Relaxed structures from a DFT study of the aqueous equilibrium [Hg(H2O)6]²⁺ ⇌ [Hg(OH)(H2O)3]⁺ + 2 H2O + H⁺

They can include metastable forms and fragments. Learned potentials proposed many of the starting structures.

A dissolved species (12 H, 1 Hg and 6 O atoms, charge +2, singlet), relaxed in B3LYP-D4 in a continuum of water:
19
pbc="F F F"
Hg 0.005 -0.002 0.009
O 0.483 1.256 -1.994
O 0.182 -2.117 -1.129
O -2.308 0.046 -0.66
O -0.173 2.113 1.149
O -0.476 -1.236 2.023
O 2.325 -0.042 0.652
H 1.114 1.967 -1.789
H 0.943 0.691 -2.638
H -0.359 -2.1 -1.937
H 1.093 -2.251 -1.44
H -2.879 -0.048 0.121
H -2.524 0.921 -1.024
H 0.286 2.07 2.005
H -1.102 2.292 1.373
H -1.031 -0.7 2.614
H -1.018 -2.014 1.807
H 2.885 0.077 -0.133
H 2.554 -0.924 0.992

A dissolved species (10 H, 1 Hg and 5 O atoms, charge +2, singlet), relaxed in B3LYP-D4 in a continuum of water:
16
pbc="F F F"
Hg 0.092 0.07 0.054
O -0.535 -2.011 0.97
O -1.429 1.545 -0.967
O 0.623 -0.822 -2.063
O 2.38 0.6 0.223
O -0.323 1.081 2.133
H -1.504 -2.096 0.967
H -2.342 1.299 -0.74
H 1.266 -1.546 -1.963
H -1.088 1.678 2.067
H 2.647 1.185 -0.508
H -0.163 -1.234 -2.46
H -1.376 1.463 -1.934
H 2.551 1.111 1.032
H -0.582 0.409 2.787
H -0.218 -2.733 0.401

A dissolved species (8 H, 1 Hg and 4 O atoms, charge +2, singlet), relaxed in B3LYP-D4 in a continuum of water:
13
pbc="F F F"
Hg 0.058 -0.001 -0.008
O 1.928 1.279 0.266
O -1.432 0.512 1.671
O -1.083 0.013 -1.974
O 0.898 -2.098 0.447
H 1.718 2.085 0.771
H 2.259 1.592 -0.595
H -1.693 -0.293 2.154
H -2.259 0.865 1.296
H -2.042 -0.03 -1.809
H -0.938 0.851 -2.449
H 0.717 -2.708 -0.291
H 1.869 -2.065 0.52

A dissolved species (12 H, 1 Hg and 6 O atoms, charge +2, singlet), relaxed in B3LYP-D4 in a continuum of water:
19
pbc="F F F"
Hg 0.136 0.014 -0.061
O -1.559 1.716 -0.008
O -1.275 -1.711 0.867
O 1.7 1.561 -1.034
O -0.542 -0.672 -2.274
O 0.94 0.652 2.12
O 1.909 -1.617 -0.176
H -1.862 1.842 0.908
H -2.346 1.413 -0.492
H -2.207 -1.454 0.774
H -1.127 -1.773 1.826
H 1.257 2.409 -1.208
H 1.972 1.239 -1.91
H -1.159 -1.42 -2.205
H -1.055 0.037 -2.698
H 0.417 0.2 2.804
H 0.779 1.599 2.268
H 1.538 -2.512 -0.102
H 2.484 -1.521 0.602

A dissolved species (12 H, 1 Hg and 6 O atoms, charge +2, singlet), relaxed in B3LYP-D4 in a continuum of water:
19
pbc="F F F"
Hg 0.001 -0.133 0.054
O -1.775 0.88 -1.221
O 1.667 -1.232 1.4
O 0.242 1.799 1.469
O 1.689 0.655 -1.479
O -1.684 -1.095 1.484
O -0.147 -2.14 -1.274
H -1.641 0.706 -2.168
H -1.724 1.847 -1.135
H 2.232 -0.566 1.828
H 2.267 -1.739 0.828
H -0.619 2.028 1.857
H 0.487 2.57 0.931
H 1.395 1.487 -1.887
H 2.492 0.892 -0.983
H -1.42 -1.007 2.415
H -2.506 -0.582 1.408
H 0.117 -1.945 -2.189
H -1.073 -2.427 -1.337

A dissolved species (14 H, 1 Hg and 7 O atoms, charge +2, singlet), relaxed in B3LYP-D4 in a continuum of water:
22
pbc="F F F"
Hg -0.072 -0.082 0.006
O 1.03 2.09 0.326
O -2.343 -0.743 0.718
O 0.028 0 2.454
O -0.264 -2.421 -0.647
O 1.154 0.134 -2.154
O -1.593 1.17 -1.44
O 2.208 -0.964 0.493
H 1.188 2.49 -0.545
H 0.424 2.703 0.775
H -2.849 0.051 0.958
H -2.272 -1.249 1.544
H -0.75 0.467 2.799
H 0.787 0.543 2.723
H -1.1 -2.559 -1.123
H 0.43 -2.631 -1.294
H 1.938 -0.437 -2.093
H 0.626 -0.247 -2.875
H -2.347 1.502 -0.925
H -1.138 1.967 -1.758
H 2.76 -0.225 0.797
H 2.155 -1.56 1.259

A dissolved species (12 H, 1 Hg and 6 O atoms, charge +2, singlet), relaxed in B3LYP-D4 in a continuum of water:
19
pbc="F F F"
Hg 0.077 -0.012 -0.077
O -1.631 1.676 -0.099
O -1.321 -1.738 0.851
O 1.577 1.696 -0.894
O -0.555 -0.687 -2.302
O 0.877 0.534 2.135
O 1.929 -1.545 -0.269
H -1.415 2.363 0.555
H -2.473 1.297 0.207
H -2.256 -1.491 0.753
H -1.177 -1.796 1.81
H 1.115 2.278 -1.52
H 2.284 1.28 -1.415
H -0.994 -1.554 -2.269
H -1.23 -0.078 -2.646
H 0.2 0.307 2.796
H 0.986 1.497 2.21
H 1.602 -2.45 -0.407
H 2.403 -1.577 0.579

A dissolved species with 12 outer waters (38 H, 1 Hg and 19 O atoms, charge +2, singlet), relaxed in B3LYP-D4 in a continuum of water:
58
pbc="F F F"
Hg 0.137 -0.056 -0.096
O 0.981 2.196 0.515
O -1.955 -0.962 0.922
O 0.416 0.059 2.499
O -0.01 -2.302 -0.999
O 1.04 0.642 -2.339
O -1.683 1.313 -1.04
O 2.416 -0.964 0.275
H 0.799 2.751 -0.278
H 0.351 2.496 1.214
H -2.431 -0.159 1.241
H -1.663 -1.477 1.707
H 0.143 -0.827 2.83
H 1.371 0.156 2.663
H -0.959 -2.513 -1.167
H 0.472 -2.417 -1.866
H 1.931 0.229 -2.414
H 0.504 0.227 -3.061
H -2.243 1.549 -0.26
H -1.248 2.135 -1.35
H 2.811 -0.341 0.934
H 2.243 -1.817 0.732
O 1.262 -3.346 1.143
H 0.76 -3.16 0.31
H 1.611 -4.245 1.059
O -0.626 -2.417 2.861
H 0.043 -2.933 2.346
H -0.858 -2.945 3.639
O -2.762 -0.379 -2.959
H -2.868 -1.197 -2.425
H -2.454 0.285 -2.301
O 3.045 1.058 1.946
H 2.502 1.684 1.417
H 3.899 1.488 2.1
O -0.786 2.489 2.588
H -0.409 1.607 2.814
H -0.69 3.063 3.384
O -0.572 4.179 4.753
H -0.927 3.809 5.577
H 0.344 4.417 4.97
O 3.301 -0.913 -2.282
H 4.239 -0.715 -2.421
H 3.168 -0.996 -1.306
O -2.735 -2.497 -1.157
H -3.285 -3.274 -0.976
H -2.674 -1.987 -0.312
O -2.963 1.55 1.341
H -2.286 2.012 1.901
H -3.831 1.892 1.599
O -0.432 -0.6 -4.274
H -1.343 -0.555 -3.87
H -0.498 -0.19 -5.149
O 0.216 3.167 -1.918
H 0.653 2.367 -2.296
H 0.41 3.909 -2.51
O 1.298 -2.564 -3.334
H 2.101 -2.049 -3.102
H 0.727 -1.929 -3.82

A dissolved species with 12 outer waters (38 H, 1 Hg and 19 O atoms, charge +2, singlet), relaxed in B3LYP-D4 in a continuum of water:
58
pbc="F F F"
Hg -0.321 -0.042 0.183
O 0.985 2.181 0.7
O -2.483 -1.177 0.686
O -0.686 0.413 2.673
O -0.347 -2.489 -0.706
O 0.983 0.28 -1.925
O -1.867 1.219 -1.04
O 1.635 -1.03 1.119
H 1.366 2.494 -0.148
H 0.338 2.881 0.949
H -3.116 -0.437 0.827
H -2.354 -1.591 1.567
H -1.286 1.196 2.751
H 0.194 0.695 2.998
H -1.234 -2.634 -1.067
H 0.291 -2.738 -1.424
H 1.818 -0.22 -1.763
H 0.542 -0.192 -2.678
H -2.668 1.315 -0.468
H -1.564 2.139 -1.247
H 1.92 -0.438 1.856
H 1.306 -1.882 1.518
O -3.875 1.195 0.807
H -3.494 1.74 1.54
H -4.805 1.449 0.717
O 1.521 2.901 -1.943
H 2.272 3.19 -2.484
H 1.388 1.935 -2.123
O 1.515 -3.047 -2.594
H 1.812 -3.983 -2.695
H 2.245 -2.552 -2.161
O 2.229 -5.687 -2.914
H 2.412 -6.142 -2.077
H 3.035 -5.816 -3.44
O -2.402 2.529 2.641
H -2.726 2.958 3.447
H -1.918 3.225 2.127
O -1.622 -2.061 3.183
H -1.281 -1.134 3.219
H -2.107 -2.214 4.008
O 3.097 -1.293 -1.162
H 2.741 -1.248 -0.242
H 4.033 -1.047 -1.112
O 0.431 -3.33 1.811
H 0.06 -3.233 0.904
H -0.291 -3.01 2.397
O -0.062 -1.249 -3.923
H 0.509 -1.996 -3.625
H 0.259 -1.017 -4.807
O -0.915 4.165 1.09
H -1.051 4.19 0.111
H -0.636 5.056 1.35
O -1.014 3.757 -1.588
H -1.43 4.248 -2.312
H -0.075 3.592 -1.856
O 2.038 1.004 2.864
H 1.874 1.621 2.109
H 2.781 1.359 3.374

A dissolved species with 12 outer waters (36 H, 1 Hg and 18 O atoms, charge +2, singlet), relaxed in B3LYP-D4 in a continuum of water:
55
pbc="F F F"
Hg 0.535 0.098 -0.595
O -1.035 1.92 -0.664
O -1.309 -1.147 0.387
O 2.206 1.797 -1.185
O -0.07 -0.734 -2.748
O 1.395 0.299 1.661
O 2.316 -1.477 -0.998
H -0.889 2.574 0.077
H -1.917 1.502 -0.518
H -2.13 -0.676 0.105
H -1.211 -1.028 1.366
H 1.952 2.22 -2.058
H 3.036 1.323 -1.356
H 0.021 -1.711 -2.662
H -1.012 -0.536 -2.963
H 0.668 0.033 2.278
H 1.62 1.249 1.793
H 1.855 -2.254 -1.396
H 2.645 -1.768 -0.115
O 0.82 -3.393 2.517
H 1.681 -2.977 2.268
H 1.032 -4.066 3.182
O 0.629 -3.323 -2.1
H 0.82 -4.107 -2.636
H 0.158 -3.64 -1.281
O 1.469 2.833 -3.524
H 0.481 2.831 -3.522
H 1.723 3.762 -3.638
O 2.08 2.916 1.319
H 2.862 3.4 1.627
H 2.251 2.669 0.379
O -0.555 -1.012 2.969
H -1.064 -0.897 3.806
H -0.13 -1.9 2.999
O 2.957 -1.92 1.632
H 3.847 -1.905 2.015
H 2.566 -1.027 1.789
O -2.581 0.222 -3.312
H -3.082 -0.03 -4.102
H -2.231 1.13 -3.479
O -1.264 2.635 -3.266
H -1.201 2.516 -2.284
H -1.76 3.456 -3.401
O -3.289 0.368 -0.692
H -3.243 0.266 -1.674
H -4.216 0.53 -0.464
O -0.525 3.711 1.256
H -0.945 3.493 2.102
H 0.436 3.524 1.388
O -1.972 -0.699 5.306
H -1.646 0.025 5.864
H -2.911 -0.497 5.169
O -0.695 -3.828 0.191
H -0.112 -3.833 0.982
H -1.065 -2.915 0.204

A dissolved species with 12 outer waters (36 H, 1 Hg and 18 O atoms, charge +2, singlet), relaxed in B3LYP-D4 in a continuum of water:
55
pbc="F F F"
Hg 0.354 -0.609 -0.7
O -1.173 1.319 -0.982
O -1.62 -1.791 0.01
O 2.326 0.56 -1.559
O -0.027 -1.303 -2.974
O 0.92 0.7 1.291
O 1.897 -2.317 -0.172
H -0.636 2.062 -0.596
H -1.876 1.121 -0.32
H -2.206 -1.078 0.368
H -1.451 -2.419 0.761
H 2.078 1.086 -2.363
H 2.926 -0.131 -1.88
H -0.762 -1.964 -2.899
H -0.432 -0.505 -3.388
H 0.169 0.647 1.934
H 0.905 1.626 0.939
H 1.421 -3.188 -0.091
H 2.207 -2.088 0.736
O -2.834 0.407 1.017
H -2.328 0.423 1.866
H -3.768 0.533 1.241
O 0.519 -4.621 0.05
H 1.05 -5.363 0.375
H -0.071 -4.372 0.801
O -2.015 -3.071 -2.382
H -2.04 -2.658 -1.487
H -2.878 -2.879 -2.779
O -1.035 1.162 -3.673
H -1.784 1.443 -4.219
H -1.286 1.321 -2.73
O 2.456 -1.284 2.314
H 2.111 -0.413 2.003
H 3.337 -1.117 2.682
O 1.891 4.233 -1.914
H 2.845 4.301 -1.756
H 1.795 3.524 -2.593
O 0.5 3.111 0.145
H 0.121 3.821 0.714
H 1.047 3.556 -0.55
O 1.507 2.109 -3.63
H 1.951 2.043 -4.489
H 0.568 1.832 -3.78
O 0.236 -1.986 3.749
H 0.403 -2.272 4.66
H 1.121 -1.791 3.351
O -1.091 0.325 3.112
H -1.119 0.944 3.858
H -0.704 -0.514 3.466
O -1.089 -3.547 1.984
H -1.841 -3.997 2.399
H -0.621 -3.053 2.706
O -0.639 4.978 1.823
H -1.323 5.51 1.387
H -0.01 5.631 2.169
